Relaxed structures from a DFT study of C on Al's site at the I1 stacking fault on (0001) in AlN (P63mc)

They can include metastable forms and reference structures, such as a clean host or a free molecule. Learned potentials proposed many of the starting structures, and made any amorphous part.

A guest at one site (Al131CN132, charge +1), relaxed in r2SCAN:
264
Lattice="9.3213 -5.3817 0 0 10.7633 0 -1.5536 0.8969 27.4203" pbc="T T T"
N 4.661 -2.691 1.881
N 7.768 -2.691 1.879
N 0.001 -0.001 1.882
N 3.108 0 1.884
N 6.214 0 1.881
N 1.554 2.691 1.882
N 4.661 2.69 1.882
N 7.769 2.691 1.879
N 0 5.381 1.879
N 3.108 5.381 1.879
N 6.215 5.381 1.879
N 1.554 8.072 1.881
Al 7.768 -4.485 2.477
Al 3.108 -1.795 2.479
Al 6.215 -1.794 2.478
Al 1.554 0.897 2.479
Al 4.662 0.897 2.479
Al 7.769 0.897 2.477
Al 0 3.588 2.477
Al 3.108 3.588 2.478
Al 6.215 3.588 2.476
Al 1.554 6.278 2.476
Al 4.661 6.278 2.477
Al 0 8.969 2.478
N 7.768 -4.485 4.378
N 3.108 -1.795 4.379
N 6.215 -1.794 4.378
N 1.554 0.897 4.379
N 4.662 0.897 4.379
N 7.768 0.897 4.377
N 0 3.588 4.378
N 3.108 3.588 4.378
N 6.215 3.588 4.377
N 1.554 6.278 4.377
N 4.661 6.278 4.377
N 0 8.969 4.378
Al 4.662 -2.692 4.971
Al 7.768 -2.691 4.97
Al 0 0 4.97
Al 3.108 0 4.971
Al 6.215 -0.001 4.971
Al 1.554 2.691 4.97
Al 4.662 2.691 4.97
Al 7.768 2.69 4.971
Al 0 5.382 4.97
Al 3.108 5.382 4.971
Al 6.214 5.381 4.97
Al 1.554 8.071 4.97
N 4.662 -2.692 6.874
N 7.767 -2.691 6.873
N 0 -0.001 6.873
N 3.108 -0.001 6.874
N 6.216 -0.001 6.874
N 1.554 2.691 6.873
N 4.662 2.691 6.873
N 7.767 2.69 6.874
N 0 5.382 6.874
N 3.108 5.382 6.874
N 6.214 5.381 6.874
N 1.554 8.071 6.873
Al 7.767 -4.484 7.46
Al 6.214 -1.794 7.464
Al 1.554 0.897 7.46
Al 4.662 0.897 7.46
Al 7.768 0.897 7.464
Al -0.001 3.588 7.46
Al 3.109 3.588 7.46
Al 6.215 3.588 7.464
Al 1.554 6.278 7.464
Al 4.661 6.278 7.464
Al 0 8.968 7.46
Al 3.108 8.968 7.46
N 7.767 -4.484 9.365
N 6.213 -1.793 9.372
N 1.554 0.897 9.366
N 4.663 0.898 9.365
N 7.768 0.897 9.372
N -0.001 3.588 9.365
N 3.109 3.588 9.365
N 6.216 3.588 9.372
N 1.554 6.276 9.372
N 4.661 6.278 9.372
N 0.001 8.967 9.365
N 3.107 8.967 9.365
Al 3.111 -0.002 9.943
Al 1.554 2.694 9.943
Al -0.003 10.761 9.943
Al 7.768 -2.691 9.952
Al 6.213 0.002 9.956
Al 4.661 2.691 9.952
Al 7.771 2.691 9.956
Al -0.001 5.379 9.956
Al 3.109 5.379 9.956
Al 6.216 5.383 9.956
Al 1.554 8.072 9.952
Al 4.659 8.072 9.956
N 3.111 -0.002 11.849
N 1.554 2.695 11.849
N -0.003 10.761 11.849
N 7.768 -2.691 11.861
N 6.211 0.004 11.867
N 4.661 2.691 11.861
N 7.774 2.692 11.867
N -0.001 5.376 11.867
N 3.109 5.376 11.867
N 6.219 5.386 11.867
N 1.554 8.072 11.861
N 4.655 8.074 11.867
Al 7.776 -4.482 12.446
Al 3.101 -1.789 12.446
Al 6.213 -1.793 12.44
Al 1.554 0.897 12.401
Al 4.654 0.9 12.446
Al 7.768 0.897 12.447
Al 0.002 3.58 12.446
Al 3.106 3.58 12.446
Al 6.216 3.588 12.44
Al 1.554 6.277 12.44
Al 4.661 6.278 12.447
Al 0.007 8.974 12.446
N 1.554 0.897 14.3
N 7.793 -4.48 14.383
N 3.091 -1.775 14.383
N 6.217 -1.795 14.358
N 4.636 0.902 14.383
N 7.768 0.897 14.373
N 0.009 3.563 14.383
N 3.099 3.563 14.383
N 6.212 3.586 14.358
N 1.554 6.281 14.358
N 4.661 6.278 14.373
N 0.017 8.988 14.383
Al 6.227 -3.59 14.955
Al 4.666 -0.9 14.954
Al 7.776 -0.907 14.955
Al 1.554 -0.836 14.96
Al 0.053 1.763 14.96
Al 3.055 1.763 14.96
Al 6.202 1.792 14.955
Al 1.554 4.491 14.954
Al 4.653 4.475 14.955
Al 7.763 4.481 14.954
Al 0.005 7.187 14.955
Al 3.103 7.187 14.955
N 4.68 -0.908 16.848
N 1.554 4.507 16.848
N 7.749 4.473 16.848
N 6.265 -3.605 16.854
N 7.808 -0.933 16.854
N 1.554 -0.597 16.938
N 0.26 1.644 16.938
N 2.848 1.644 16.938
N 6.164 1.777 16.854
N 4.621 4.449 16.854
N 0.011 7.228 16.854
N 3.097 7.228 16.854
Al 6.236 -1.806 17.444
Al 7.768 0.897 17.432
Al 6.193 3.575 17.444
Al 1.554 6.303 17.444
Al 4.661 6.278 17.432
Al 3.119 -1.733 17.451
C 1.554 0.897 17.464
Al 4.614 0.856 17.451
Al 0.059 3.567 17.451
Al 3.049 3.567 17.451
Al 7.815 6.238 17.451
Al -0.011 9.03 17.451
N 1.554 0.897 19.026
N 3.113 -1.787 19.325
N 6.22 -1.797 19.331
N 4.657 0.889 19.325
N 7.768 0.897 19.322
N 0.009 3.588 19.325
N 3.099 3.588 19.325
N 6.209 3.584 19.331
N 1.554 6.285 19.331
N 4.661 6.278 19.322
N 7.772 6.27 19.325
N -0.005 8.977 19.325
Al 1.554 -0.896 19.861
Al 4.67 -0.902 19.934
Al 7.771 -0.897 19.925
Al 0.002 1.793 19.861
Al 3.106 1.793 19.861
Al 6.214 1.791 19.925
Al 1.554 4.495 19.934
Al 4.658 4.485 19.925
Al 7.759 4.479 19.934
Al -0.002 7.177 19.925
Al 3.109 7.177 19.925
Al 6.215 7.173 19.925
N 6.219 -3.591 21.813
N 1.554 -0.872 21.76
N 4.664 -0.899 21.816
N 7.772 -0.899 21.813
N 0.022 1.781 21.76
N 3.085 1.781 21.76
N 6.21 1.791 21.813
N 1.554 4.488 21.816
N 4.657 4.482 21.813
N 7.765 4.483 21.816
N 0 7.18 21.814
N 3.108 7.18 21.814
Al 7.777 -4.485 22.402
Al 3.104 -1.787 22.402
Al 6.218 -1.796 22.418
Al 1.554 0.897 22.416
Al 4.653 0.896 22.402
Al 7.768 0.897 22.418
Al 0.005 3.58 22.402
Al 3.103 3.58 22.402
Al 6.211 3.586 22.418
Al 1.554 6.282 22.418
Al 4.661 6.278 22.418
Al 0.004 8.977 22.402
N 7.775 -4.482 24.297
N 3.101 -1.79 24.297
N 6.214 -1.794 24.308
N 1.554 0.897 24.302
N 4.654 0.9 24.297
N 7.768 0.897 24.308
N 0.001 3.58 24.297
N 3.107 3.58 24.297
N 6.215 3.588 24.308
N 1.554 6.277 24.308
N 4.661 6.278 24.308
N 0.007 8.973 24.297
Al 6.217 -3.589 24.907
Al 1.554 -0.896 24.913
Al 4.658 -0.895 24.903
Al 7.77 -0.899 24.907
Al 0.001 1.793 24.913
Al 3.107 1.793 24.913
Al 6.212 1.793 24.907
Al 1.554 4.481 24.903
Al 4.659 4.483 24.907
Al 7.771 4.486 24.903
Al 0.001 7.178 24.907
Al 3.107 7.178 24.907
N 6.216 -3.589 26.802
N 1.554 -0.896 26.805
N 4.66 -0.897 26.8
N 7.77 -0.898 26.802
N 0.001 1.793 26.805
N 3.106 1.793 26.805
N 6.213 1.792 26.802
N 1.554 4.483 26.8
N 4.659 4.484 26.802
N 7.769 4.485 26.8
N 0 7.177 26.802
N 3.108 7.177 26.802
Al 3.108 -1.794 27.405
Al 6.215 -1.794 27.401
Al -1.553 0.896 27.405
Al 1.554 0.897 27.408
Al 4.661 0.896 27.405
Al 0.001 3.588 27.405
Al 3.107 3.588 27.405
Al 6.214 3.587 27.401
Al -1.553 6.278 27.401
Al 1.554 6.278 27.401
Al 4.661 6.278 27.401
Al 0 8.97 27.405

A guest at one site (Al131CN132, charge +1), relaxed in r2SCAN:
264
Lattice="9.3213 -5.3817 0 0 10.7633 0 -1.5536 0.8969 27.4203" pbc="T T T"
N 0.022 0.013 1.81
N 3.085 0.013 1.81
N 1.554 2.665 1.81
N 4.657 -2.688 1.864
N 7.765 -2.689 1.866
N 6.21 0.003 1.864
N 4.664 2.693 1.866
N 7.772 2.693 1.864
N 0 5.377 1.864
N 3.107 5.377 1.864
N 6.219 5.384 1.864
N 1.554 8.069 1.866
Al 7.777 -4.484 2.453
Al 3.103 -1.787 2.453
Al 6.211 -1.792 2.469
Al 1.554 0.897 2.467
Al 4.652 0.897 2.453
Al 7.768 0.897 2.468
Al 0.004 3.58 2.453
Al 3.103 3.58 2.453
Al 6.218 3.59 2.469
Al 1.554 6.275 2.469
Al 4.661 6.279 2.468
Al 0.005 8.977 2.453
N 7.774 -4.488 4.348
N 3.107 -1.786 4.348
N 4.654 0.894 4.348
N 0.006 3.584 4.348
N 3.101 3.584 4.348
N 0 8.977 4.348
N 6.215 -1.794 4.359
N 1.554 0.897 4.352
N 7.768 0.897 4.359
N 6.214 3.588 4.359
N 1.554 6.28 4.359
N 4.661 6.279 4.359
Al 4.659 -2.689 4.958
Al 7.771 -2.692 4.954
Al 0.001 0.001 4.964
Al 3.107 0.001 4.964
Al 6.212 0.001 4.958
Al 1.554 2.69 4.964
Al 4.658 2.689 4.954
Al 7.77 2.693 4.958
Al 0.001 5.379 4.958
Al 3.107 5.379 4.958
Al 6.217 5.383 4.958
Al 1.554 8.076 4.954
N 4.659 -2.69 6.853
N 7.769 -2.691 6.851
N 0.001 0.001 6.856
N 3.106 0.001 6.856
N 6.213 0.001 6.853
N 1.553 2.69 6.856
N 4.66 2.69 6.851
N 7.77 2.692 6.853
N 0 5.38 6.853
N 3.107 5.38 6.853
N 6.216 5.383 6.853
N 1.553 8.074 6.851
Al 7.768 -4.484 7.456
Al 3.106 -1.794 7.456
Al 6.214 -1.794 7.452
Al 1.554 0.897 7.459
Al 4.66 0.898 7.456
Al 7.768 0.897 7.453
Al -0.001 3.588 7.456
Al 3.108 3.588 7.456
Al 6.214 3.588 7.452
Al 1.553 6.279 7.452
Al 4.661 6.279 7.453
Al 0.001 8.969 7.456
N 7.768 -4.484 9.353
N 3.107 -1.794 9.353
N 6.214 -1.794 9.351
N 1.553 0.897 9.355
N 4.66 0.897 9.353
N 7.768 0.897 9.351
N 0 3.588 9.353
N 3.107 3.588 9.353
N 6.214 3.588 9.351
N 1.553 6.279 9.351
N 4.66 6.279 9.351
N 0 8.97 9.353
Al 4.661 -2.691 9.948
Al 7.767 -2.69 9.95
Al 6.214 0 9.948
Al 4.661 2.691 9.95
Al 7.767 2.691 9.948
Al 0 5.383 9.949
Al 3.107 5.382 9.948
Al 6.213 5.382 9.949
Al 1.553 8.073 9.95
Al 0 0 9.95
Al 3.107 0 9.951
Al 1.553 2.691 9.95
N 4.661 -2.691 11.85
N 6.214 0 11.85
N 7.767 2.691 11.85
N 0 5.383 11.85
N 3.106 5.382 11.85
N 6.213 5.382 11.85
N 7.767 -2.69 11.85
N 0 0 11.851
N 3.107 0 11.851
N 1.553 2.691 11.851
N 4.66 2.691 11.85
N 1.554 8.073 11.85
Al 7.767 -4.485 12.443
Al 3.108 -1.794 12.444
Al 6.213 -1.793 12.443
Al 1.554 0.897 12.443
Al 4.661 0.897 12.444
Al 7.768 0.898 12.443
Al 0 3.589 12.443
Al 3.107 3.589 12.443
Al 6.213 3.588 12.444
Al 1.553 6.279 12.444
Al 4.66 6.279 12.443
Al 0 8.969 12.443
N 7.767 -4.485 14.359
N 3.108 -1.794 14.361
N 6.213 -1.793 14.359
N 1.554 0.897 14.36
N 4.661 0.897 14.36
N 7.768 0.898 14.36
N 0 3.589 14.359
N 3.108 3.589 14.359
N 6.213 3.588 14.36
N 1.553 6.28 14.36
N 4.66 6.278 14.36
N 0 8.969 14.359
Al 6.213 -3.587 14.959
Al 4.66 -0.897 14.963
Al 7.766 -0.896 14.959
Al 0 1.794 14.957
Al 3.108 1.795 14.959
Al 6.214 1.794 14.962
Al 1.555 4.486 14.959
Al 4.661 4.485 14.963
Al 7.768 4.483 14.959
Al 0 7.176 14.963
Al 3.107 7.176 14.962
Al 1.553 9.865 14.959
N 6.212 -3.586 16.863
N 4.66 -0.896 16.871
N 7.765 -0.896 16.863
N 0 1.794 16.862
N 3.109 1.796 16.863
N 6.214 1.794 16.869
N 1.556 4.486 16.863
N 4.661 4.485 16.871
N 7.768 4.482 16.863
N 0 7.175 16.871
N 3.107 7.176 16.869
N 1.553 9.864 16.863
Al 1.556 0.896 17.439
Al 0 3.591 17.439
Al 7.765 6.277 17.439
Al 6.215 -1.794 17.452
Al 4.66 0.899 17.453
Al 7.767 0.896 17.453
Al 3.106 3.588 17.452
Al 6.216 3.588 17.453
Al 1.555 6.277 17.453
Al 4.661 6.281 17.453
Al 0 8.971 17.452
Al 3.105 8.97 17.453
N 1.557 0.895 19.343
N 0 3.591 19.343
N 7.765 6.277 19.343
N 6.217 -1.795 19.365
N 4.658 0.901 19.364
N 7.766 0.893 19.364
N 3.104 3.586 19.365
N 6.219 3.589 19.364
N 1.555 6.274 19.364
N 4.664 6.282 19.364
N 0 8.973 19.365
N 3.103 8.971 19.364
Al 6.223 -3.591 19.944
Al 1.553 -0.888 19.944
Al 4.66 -0.896 19.937
Al 7.775 -0.902 19.944
Al 0 1.794 19.896
Al 3.099 1.791 19.944
Al 6.214 1.794 19.944
Al 1.547 4.479 19.944
Al 4.661 4.485 19.937
Al 7.769 4.494 19.944
Al 0 7.175 19.937
Al 3.107 7.176 19.944
N 4.66 -0.896 21.841
N 0 1.794 21.782
N 4.662 4.486 21.842
N 0 7.174 21.841
N 6.24 -3.594 21.865
N 1.547 -0.871 21.865
N 7.787 -0.916 21.865
N 3.082 1.787 21.865
N 6.214 1.794 21.855
N 1.535 4.466 21.865
N 7.775 4.51 21.865
N 3.107 7.176 21.855
Al 7.821 -4.454 22.431
Al 3.1 -1.784 22.424
Al 6.21 -1.791 22.422
Al 1.501 0.927 22.431
Al 4.649 0.899 22.424
Al 7.773 0.886 22.424
Al 0 3.527 22.431
Al 3.112 3.59 22.422
Al 6.222 3.598 22.424
Al 1.549 6.267 22.424
Al 4.673 6.28 22.424
Al 0 8.965 22.422
N 3.068 -1.758 24.324
N 6.195 -1.783 24.317
N 7.779 0.845 24.324
N 4.61 0.914 24.324
N 3.126 3.599 24.317
N 6.254 3.623 24.324
N 1.543 6.227 24.324
N 4.712 6.295 24.324
N 0 8.948 24.317
N -1.294 1.047 24.409
N 1.294 1.047 24.409
N 0 3.288 24.409
Al 6.261 -3.547 24.922
Al 7.756 -0.958 24.922
Al 4.64 -0.885 24.914
C 0 1.794 24.934
Al 3.061 1.835 24.922
Al 6.215 1.794 24.903
Al 1.566 4.424 24.922
Al 4.682 4.497 24.914
Al 7.827 4.505 24.922
Al 0 7.151 24.914
Al 3.107 7.176 24.903
Al 1.495 9.887 24.922
N 0 1.794 26.496
N 6.218 -3.58 26.796
N 4.656 -0.894 26.802
N 7.763 -0.904 26.796
N 3.104 1.802 26.796
N 6.215 1.794 26.793
N 1.559 4.478 26.796
N 4.666 4.488 26.801
N 7.777 4.484 26.796
N 0 7.17 26.802
N 3.107 7.176 26.793
N 1.545 9.866 26.796
Al 7.769 -4.484 27.332
Al 1.553 0.898 27.332
Al 0 3.586 27.332
Al 6.205 -1.788 27.405
Al 4.66 0.9 27.395
Al 7.766 0.895 27.395
Al 3.117 3.593 27.405
Al 6.217 3.587 27.395
Al 1.556 6.277 27.395
Al 4.662 6.281 27.395
Al 0 8.959 27.405
Al 3.105 8.969 27.395

A guest at one site (Al131CN132, charge +1), relaxed in r2SCAN:
264
Lattice="9.3213 -5.3817 0 0 10.7633 0 -1.5536 0.8969 27.4203" pbc="T T T"
C 0.001 0 0.005
N 0.001 0 1.567
N 4.666 -2.694 1.872
N 7.777 -2.69 1.866
N 3.104 -0.008 1.867
N 6.215 0 1.863
N 1.545 2.692 1.866
N 4.656 2.688 1.872
N 7.763 2.698 1.866
N 0.001 5.388 1.872
N 3.108 5.382 1.863
N 6.219 5.374 1.866
N 1.559 8.08 1.866
Al 7.77 -4.486 2.402
Al 1.553 0.896 2.402
Al 0.001 8.971 2.402
Al 3.117 -1.799 2.475
Al 6.217 -1.793 2.466
Al 4.661 0.894 2.466
Al 7.767 0.899 2.466
Al 0.001 3.598 2.475
Al 3.105 3.588 2.466
Al 6.206 3.582 2.475
Al 1.556 6.28 2.466
Al 4.662 6.276 2.466
N 7.79 -4.497 4.301
N 1.532 0.884 4.301
N 0.001 8.995 4.301
N 3.111 -1.796 4.357
N 6.219 -1.796 4.355
N 4.657 0.895 4.355
N 7.768 0.902 4.355
N 0.001 3.592 4.357
N 3.103 3.586 4.355
N 6.211 3.586 4.357
N 1.554 6.283 4.355
N 4.665 6.276 4.355
Al 7.773 -2.698 4.944
Al 3.099 0 4.944
Al 1.55 2.684 4.944
Al 7.772 2.698 4.944
Al 6.223 5.381 4.944
Al 1.55 8.08 4.944
Al 4.664 -2.693 4.96
Al 0.001 0 4.957
Al 6.215 0 4.959
Al 4.658 2.689 4.96
Al 0.001 5.385 4.96
Al 3.108 5.382 4.959
N 7.769 -2.698 6.838
N 0.001 0 6.843
N 3.101 0.004 6.838
N 1.554 2.684 6.838
N 7.775 2.695 6.838
N 6.221 5.385 6.838
N 1.548 8.077 6.838
N 4.66 -2.69 6.85
N 6.215 0 6.85
N 4.662 2.691 6.85
N 0.001 5.381 6.85
N 3.108 5.382 6.85
Al 3.105 -1.792 7.445
Al 6.217 -1.795 7.449
Al 4.659 0.896 7.449
Al 7.769 0.9 7.449
Al 0.001 3.584 7.445
Al 3.106 3.586 7.449
Al 6.218 3.59 7.445
Al 1.553 6.281 7.449
Al 4.664 6.278 7.449
Al 7.769 -4.485 7.455
Al 1.553 0.897 7.454
Al 0.001 8.97 7.454
N 7.769 -4.485 9.347
N 3.107 -1.793 9.342
N 6.217 -1.795 9.344
N 1.553 0.897 9.347
N 4.659 0.896 9.344
N 7.768 0.899 9.344
N 0 3.587 9.342
N 3.106 3.587 9.344
N 6.216 3.589 9.342
N 1.554 6.281 9.344
N 4.663 6.278 9.344
N 0.001 8.971 9.347
Al 4.661 -2.691 9.943
Al 7.769 -2.69 9.947
Al 0.001 0 9.95
Al 3.107 0 9.947
Al 6.215 0 9.944
Al 1.553 2.691 9.947
Al 4.661 2.691 9.943
Al 7.768 2.692 9.947
Al 0.001 5.382 9.943
Al 3.108 5.382 9.944
Al 6.215 5.381 9.947
Al 1.555 8.073 9.947
N 4.661 -2.69 11.842
N 7.769 -2.691 11.845
N 0.001 0 11.847
N 3.107 0 11.844
N 6.215 0 11.842
N 1.554 2.691 11.844
N 4.661 2.691 11.842
N 7.768 2.692 11.844
N 0.001 5.382 11.842
N 3.108 5.382 11.842
N 6.215 5.382 11.845
N 1.554 8.073 11.844
Al 7.768 -4.484 12.442
Al 3.108 -1.794 12.441
Al 6.214 -1.793 12.44
Al 1.554 0.897 12.442
Al 4.661 0.897 12.44
Al 7.768 0.897 12.44
Al 0.001 3.588 12.441
Al 3.108 3.588 12.44
Al 6.214 3.588 12.441
Al 1.554 6.279 12.44
Al 4.661 6.279 12.44
Al 0.001 8.969 12.442
N 7.768 -4.484 14.355
N 3.108 -1.794 14.354
N 6.214 -1.793 14.354
N 1.555 0.897 14.355
N 4.661 0.897 14.354
N 7.768 0.897 14.353
N 0.001 3.588 14.355
N 3.108 3.588 14.353
N 6.214 3.588 14.355
N 1.554 6.279 14.354
N 4.661 6.279 14.354
N 0.001 8.969 14.355
Al 6.214 -3.587 14.958
Al 1.555 -0.897 14.959
Al 4.661 -0.896 14.959
Al 7.768 -0.896 14.958
Al 0.001 1.794 14.959
Al 3.108 1.795 14.959
Al 6.215 1.793 14.959
Al 1.555 4.485 14.959
Al 4.661 4.485 14.958
Al 7.768 4.485 14.959
Al 0 7.175 14.959
Al 3.107 7.176 14.959
N 6.214 -3.587 16.862
N 1.555 -0.897 16.861
N 4.66 -0.896 16.862
N 7.768 -0.896 16.861
N 0.001 1.795 16.862
N 3.109 1.795 16.862
N 6.215 1.793 16.862
N 1.555 4.485 16.862
N 4.66 4.484 16.861
N 7.768 4.484 16.862
N 0 7.175 16.862
N 3.107 7.176 16.862
Al 7.768 -4.484 17.446
Al 6.215 -1.792 17.448
Al 1.556 0.896 17.448
Al 0 3.59 17.448
Al 6.213 3.587 17.448
Al 4.66 6.278 17.448
Al 0.002 8.969 17.448
Al 3.108 -1.794 17.452
Al 4.661 0.897 17.452
Al 7.768 0.897 17.452
Al 3.108 3.588 17.452
Al 1.554 6.279 17.452
N 7.768 -4.485 19.352
N 3.108 -1.794 19.361
N 6.215 -1.791 19.353
N 1.556 0.895 19.353
N 4.661 0.897 19.359
N 7.768 0.898 19.361
N 0 3.59 19.353
N 3.107 3.588 19.361
N 6.212 3.587 19.353
N 1.554 6.279 19.359
N 4.659 6.277 19.353
N 0.003 8.969 19.353
Al 6.212 -3.586 19.93
Al 1.553 -0.896 19.943
Al 4.663 -0.897 19.943
Al 7.768 -0.898 19.943
Al 0.003 1.796 19.93
Al 3.107 1.792 19.943
Al 6.214 1.796 19.943
Al 1.552 4.485 19.943
Al 4.662 4.485 19.943
Al 7.768 4.481 19.93
Al 0.002 7.177 19.943
Al 3.109 7.174 19.943
N 6.212 -3.586 21.833
N 0.004 1.796 21.833
N 7.768 4.481 21.833
N 1.551 -0.895 21.856
N 4.666 -0.898 21.854
N 7.768 -0.9 21.856
N 3.105 1.79 21.854
N 6.213 1.798 21.854
N 1.55 4.484 21.854
N 4.664 4.486 21.856
N 0.002 7.18 21.854
N 3.111 7.172 21.854
Al 7.768 -4.485 22.386
Al 3.108 -1.794 22.428
Al 6.216 -1.803 22.434
Al 1.546 0.9 22.434
Al 4.661 0.897 22.434
Al 7.768 0.898 22.428
Al -0.001 3.579 22.434
Al 3.107 3.587 22.428
Al 6.222 3.593 22.434
Al 1.554 6.279 22.434
Al 4.669 6.282 22.434
Al -0.006 8.975 22.434
N 7.768 -4.485 24.273
N 3.109 -1.795 24.332
N 4.661 0.897 24.346
N 7.768 0.898 24.332
N 3.106 3.587 24.332
N 1.554 6.279 24.346
N 6.222 -1.82 24.355
N 1.528 0.904 24.355
N -0.007 3.562 24.355
N 6.233 3.607 24.356
N 4.687 6.285 24.355
N -0.018 8.988 24.356
Al 6.267 -3.618 24.922
Al 1.558 -0.899 24.912
Al 4.669 -0.907 24.914
Al 7.768 -0.892 24.912
Al -0.052 1.763 24.922
Al 3.095 1.792 24.914
Al 6.22 1.805 24.914
Al 1.547 4.475 24.914
Al 4.657 4.482 24.912
Al 7.768 4.545 24.922
Al -0.004 7.187 24.914
Al 3.12 7.174 24.914
N 1.573 -0.908 26.807
N 4.701 -0.932 26.815
N 7.768 -0.875 26.807
N 3.057 1.777 26.815
N 6.226 1.846 26.815
N 1.514 4.449 26.815
N 4.642 4.474 26.807
N -0.01 7.228 26.815
N 3.158 7.159 26.815
N 6.474 -3.738 26.9
N -0.259 1.644 26.9
N 7.768 4.784 26.9
Al 3.129 -1.806 27.405
Al 6.274 -1.814 27.413
Al 1.507 0.856 27.413
Al 4.661 0.897 27.393
Al -0.058 3.568 27.413
Al 3.086 3.575 27.405
Al 6.203 3.649 27.413
Al 4.708 6.238 27.413
Al -1.553 6.303 27.405
Al 1.554 6.279 27.393
Al 0.013 9.03 27.413
